Relaxed crystal structures

Ca3AgAl3Ge2 (P-62m), relaxed in r2SCAN:
{"group": "P-62m", "cell": {"a": 7, "c": 4.448}, "sites": [["Ca", "3f", 0.4281, 0, 0], ["Ag", "1a", 0, 0, 0], ["Al", "3g", 0.7618, 0, 0.5], ["Ge", "2d", "1/3", "2/3", 0.5]]}

YbAgSi (P-62m), relaxed in r2SCAN:
{"group": "P-62m", "cell": {"a": 6.981, "c": 4.219}, "sites": [["Yb", "3f", 0.4232, 0, 0], ["Ag", "3g", 0.7538, 0, 0.5], ["Si", "1a", 0, 0, 0], ["Si", "2d", "1/3", "2/3", 0.5]]}

ErMgAg (P-62m), relaxed in r2SCAN:
{"group": "P-62m", "cell": {"a": 7.564, "c": 4.136}, "sites": [["Er", "3f", 0.4138, 0, 0], ["Mg", "3g", 0.7546, 0, 0.5], ["Ag", "1a", 0, 0, 0], ["Ag", "2d", "1/3", "2/3", 0.5]]}

Nd3Mg3AgCd2 (P-62m), relaxed in r2SCAN:
{"group": "P-62m", "cell": {"a": 7.658, "c": 4.649}, "sites": [["Nd", "3f", 0.4121, 0, 0], ["Mg", "3g", 0.7655, 0, 0.5], ["Ag", "1a", 0, 0, 0], ["Cd", "2d", "1/3", "2/3", 0.5]]}

CeMgAg (P-62m), relaxed in r2SCAN:
{"group": "P-62m", "cell": {"a": 7.886, "c": 4.277}, "sites": [["Ce", "3f", 0.4171, 0, 0], ["Mg", "3g", 0.7624, 0, 0.5], ["Ag", "1a", 0, 0, 0], ["Ag", "2d", "1/3", "2/3", 0.5]]}
